Relaxed structures: Pm-3m YB6(110) on P-4m2 InGaAs2(112) [zincblende (110)]

2 cells of YB6(110) on 1 of InGaAs2(112), with [1-10] along [1-10]; the film is strained by +1.8% and +1.1% in the plane and −0.8% along its normal. The learned potential PET-MAD placed the film on the substrate, for up to three pairs of terminations. DFT then relaxed up to 6 Å on each side of the interface, with the rest of the substrate held and the rest of the film rigid, and the same atoms of each slab alone.

The interface (22 As, 48 B, 11 Ga, 11 In and 8 Y atoms), relaxed in r2SCAN+rVV10:
100
Lattice="5.8388 0 0 0 8.3214 0 0 0 48" pbc="T T F"
As 4.31 1.678 7.337
As 4.081 6.077 7.498
In 5.426 3.92 8.077
Ga 5.42 8.002 8.142
In 2.943 1.801 9.612
Ga 2.927 5.968 9.688
As 1.466 7.96 9.678
As 1.476 3.971 9.847
As 4.37 5.916 11.729
Ga 5.822 3.903 11.842
In 5.821 8.094 11.848
As 4.333 1.921 11.871
As 1.46 3.852 13.818
Ga 2.919 1.857 13.902
In 2.919 6.018 13.902
As 1.46 8.183 13.986
As 4.379 1.804 15.898
In 0 3.969 15.982
Ga 0 8.13 15.982
As 4.379 6.135 16.066
As 1.46 8.077 17.978
In 2.919 1.921 18.062
As 1.46 4.086 18.146
Ga 2.919 6.082 18.062
Ga 0 4.033 20.142
As 4.379 6.028 20.058
In 0 8.194 20.142
As 4.379 2.038 20.226
As 1.46 3.98 22.139
Ga 2.919 1.985 22.222
In 2.919 6.145 22.222
As 1.46 8.311 22.306
As 4.361 1.924 24.223
In 0.007 4.068 24.315
Ga 5.82 8.257 24.287
As 4.398 6.241 24.369
As 1.499 8.182 26.246
In 2.959 2.036 26.434
Ga 2.952 6.188 26.364
As 1.485 4.205 26.481
In 0.125 8.194 28.427
Ga 0.077 4.225 28.5
As 4.213 6.135 28.456
As 4.443 2.112 28.577
Y 3.462 4.112 30.632
B 0.838 4.857 30.594
B 0.926 0.69 30.727
B 0.891 3.311 30.678
B 0.889 7.472 30.689
Y 3.474 8.221 30.66
B 1.812 2.019 31.052
B 1.758 6.139 31.089
B 0.009 6.161 31.305
B 0.071 2.002 31.361
B 2.889 2.015 32.347
B 4.656 2.003 32.425
B 2.846 6.148 32.37
B 4.623 6.163 32.41
Y 0.679 4.157 33.169
Y 0.659 8.201 33.232
B 3.696 0.76 33.266
B 3.709 3.248 33.27
B 3.703 4.917 33.273
B 3.689 7.407 33.264
B 2.805 2.007 34.108
B 2.808 6.161 34.126
B 4.535 2 34.166
B 4.531 6.169 34.164
B 1.623 2.007 35.247
B 5.717 2.005 35.287
B 1.625 6.165 35.255
B 5.718 6.168 35.283
B 0.765 0.755 36.137
B 0.766 3.255 36.137
B 0.765 4.916 36.137
B 0.766 7.415 36.137
Y 3.703 4.106 36.322
Y 3.703 8.267 36.322
B 1.636 2.007 36.999
B 5.735 2.007 37.002
B 1.636 6.168 36.999
B 5.735 6.168 37.002
B 2.825 2.01 38.117
B 4.55 2.01 38.122
B 2.825 6.171 38.117
B 4.55 6.17 38.122
B 3.684 0.763 38.986
B 3.686 3.257 38.988
B 3.684 4.924 38.986
B 3.686 7.418 38.988
Y 0.755 4.093 39.182
Y 0.755 8.254 39.182
B 2.837 2.009 39.899
B 4.531 2.01 39.902
B 2.837 6.169 39.899
B 4.531 6.171 39.902
B 1.499 2.011 40.748
B 1.499 6.171 40.748
B 0.031 2.011 40.751
B 0.031 6.171 40.751

The strained slab of Pm-3m YB6(110) alone (48 B and 8 Y atoms), relaxed in r2SCAN+rVV10:
56
Lattice="5.8388 0 0 0 8.3214 0 0 0 24" pbc="T T F"
B 0.757 0.716 6.934
B 0.917 3.336 6.929
B 0.916 4.877 6.926
B 0.759 7.497 6.931
Y 3.642 4.107 7.093
Y 3.92 8.264 7.091
B 1.756 1.98 7.38
B 5.757 2.074 7.376
B 5.756 6.139 7.367
B 1.759 6.233 7.371
B 2.855 2 8.667
B 4.662 2.051 8.668
B 2.855 6.209 8.663
B 4.662 6.158 8.664
B 3.79 0.781 9.572
B 3.728 3.266 9.575
Y 0.778 4.085 9.575
B 3.728 4.943 9.571
B 3.79 7.425 9.572
Y 0.936 8.283 9.571
B 2.879 2.008 10.421
B 4.637 2.038 10.423
B 2.88 6.199 10.419
B 4.639 6.168 10.419
B 1.713 2.012 11.563
B 5.804 2.028 11.564
B 1.715 6.188 11.563
B 5.805 6.172 11.563
B 0.841 0.769 12.433
B 0.842 3.268 12.433
B 0.841 4.93 12.433
B 0.842 7.429 12.433
Y 3.779 4.12 12.618
Y 3.779 8.281 12.618
B 1.712 2.021 13.295
B 5.811 2.021 13.298
B 1.712 6.181 13.295
B 5.811 6.182 13.298
B 2.901 2.024 14.413
B 4.626 2.023 14.418
B 2.901 6.185 14.413
B 4.626 6.184 14.418
B 3.76 0.777 15.282
B 3.761 3.271 15.284
B 3.76 4.938 15.282
B 3.761 7.431 15.284
Y 0.831 4.107 15.478
Y 0.831 8.267 15.478
B 2.913 2.022 16.195
B 4.607 2.024 16.198
B 2.913 6.183 16.195
B 4.607 6.185 16.198
B 0.107 2.025 17.047
B 1.575 2.025 17.044
B 0.107 6.185 17.047
B 1.575 6.185 17.044

The interface (22 As, 48 B, 11 Ga, 11 In and 8 Y atoms), relaxed in r2SCAN+rVV10:
100
Lattice="5.8388 0 0 0 8.3214 0 0 0 48" pbc="T T F"
As 4.31 1.678 7.46
As 4.081 6.077 7.621
In 5.426 3.92 8.2
Ga 5.42 8.002 8.265
In 2.943 1.801 9.735
Ga 2.927 5.968 9.811
As 1.466 7.96 9.801
As 1.476 3.971 9.97
As 4.37 5.916 11.852
As 4.333 1.921 11.994
Ga 5.822 3.903 11.965
In 5.821 8.094 11.97
As 1.46 3.852 13.941
Ga 2.919 1.857 14.025
In 2.919 6.018 14.025
As 1.46 8.183 14.108
As 4.379 1.804 16.021
In 0 3.969 16.105
Ga 0 8.13 16.105
As 4.379 6.135 16.189
As 1.46 8.077 18.101
In 2.919 1.921 18.185
Ga 2.919 6.082 18.185
As 1.46 4.086 18.269
As 4.379 6.028 20.181
As 4.379 2.038 20.349
Ga 0 4.033 20.265
In 0 8.194 20.265
Ga 2.919 1.985 22.345
As 1.46 3.98 22.261
In 2.919 6.145 22.345
As 1.46 8.311 22.429
As 4.363 1.897 24.339
In 5.828 4.054 24.425
Ga 0.001 8.247 24.429
As 4.399 6.245 24.495
Ga 2.897 6.163 26.442
In 2.958 1.975 26.539
As 1.434 8.149 26.464
As 1.484 4.145 26.559
As 4.2 6.052 28.514
As 4.466 2.222 28.672
Ga 0.293 4.526 28.688
In 5.818 8.237 28.675
B 3.173 1.54 30.163
B 3.087 5.586 30.205
B 1.501 5.315 30.295
B 1.633 1.311 30.423
B 0.278 1.336 31.392
B 4.327 1.311 31.395
B 0.245 5.44 31.393
B 4.288 5.525 31.391
Y 2.191 7.234 32.042
Y 2.215 3.424 32.112
B 5.198 0.074 32.241
B 5.223 6.723 32.244
B 5.177 2.569 32.264
B 5.147 4.238 32.253
B 0.219 1.334 33.148
B 4.303 5.499 33.142
B 4.341 1.305 33.153
B 0.177 5.466 33.171
B 1.405 1.337 34.276
B 3.145 1.326 34.277
B 1.377 5.483 34.287
B 3.118 5.506 34.268
B 2.262 0.093 35.146
B 2.271 2.585 35.138
B 2.27 4.251 35.149
B 2.254 6.75 35.144
Y 5.189 3.438 35.196
Y 5.211 7.587 35.212
B 1.388 1.339 36.015
B 3.13 1.345 36.018
B 1.388 5.5 36.015
B 3.13 5.505 36.018
B 0.22 1.344 37.149
B 4.301 1.345 37.137
B 0.22 5.504 37.149
B 4.301 5.505 37.137
B 5.179 0.097 37.967
B 5.181 2.595 37.965
Y 2.426 3.403 37.983
B 5.179 4.257 37.967
B 5.181 6.756 37.965
Y 2.426 7.564 37.983
B 0.215 1.348 38.894
B 4.28 1.348 38.89
B 0.215 5.509 38.894
B 4.28 5.508 38.89
B 1.337 1.349 40.137
B 3.16 1.35 40.128
B 1.337 5.509 40.137
B 3.16 5.511 40.128
Y 5.153 3.43 40.404
Y 5.153 7.591 40.404
B 2.249 0.036 40.622
B 2.253 2.661 40.624
B 2.249 4.196 40.622
B 2.253 6.822 40.624

The strained slab of Pm-3m YB6(110) alone (48 B and 8 Y atoms), relaxed in r2SCAN+rVV10:
56
Lattice="5.8388 0 0 0 8.3214 0 0 0 24" pbc="T T F"
B 1.585 1.211 6.905
B 3.071 1.212 6.905
B 1.585 5.372 6.905
B 3.071 5.372 6.905
B 0.271 1.21 7.791
B 4.385 1.21 7.792
B 0.271 5.371 7.791
B 4.385 5.371 7.792
Y 2.323 3.293 8.482
Y 2.325 7.454 8.482
B 5.248 2.457 8.694
B 5.248 4.123 8.694
B 5.248 6.618 8.695
B 5.248 8.284 8.694
B 0.278 1.209 9.561
B 4.376 1.209 9.56
B 0.278 5.37 9.561
B 4.376 5.37 9.56
B 1.456 1.208 10.7
B 3.196 1.208 10.698
B 1.456 5.369 10.7
B 3.196 5.369 10.698
Y 5.24 3.29 11.514
Y 5.243 7.45 11.514
B 2.326 2.455 11.566
B 2.328 4.121 11.567
B 2.326 6.616 11.566
B 2.328 8.282 11.567
B 1.451 1.205 12.436
B 3.192 1.211 12.438
B 1.451 5.366 12.436
B 3.192 5.372 12.438
B 0.283 1.21 13.569
B 4.364 1.211 13.557
B 0.283 5.371 13.569
B 4.364 5.371 13.557
B 5.243 2.461 14.386
Y 2.488 3.269 14.404
B 5.242 4.123 14.387
B 5.243 6.622 14.386
Y 2.488 7.43 14.404
B 5.242 8.284 14.387
B 0.278 1.214 15.315
B 4.343 1.214 15.311
B 0.278 5.375 15.315
B 4.343 5.375 15.311
B 3.222 1.216 16.549
B 3.222 5.377 16.549
B 1.399 1.215 16.558
B 1.399 5.375 16.558
Y 5.216 3.296 16.825
Y 5.216 7.457 16.825
B 2.316 2.527 17.044
B 2.312 4.062 17.043
B 2.316 6.688 17.044
B 2.312 8.223 17.043
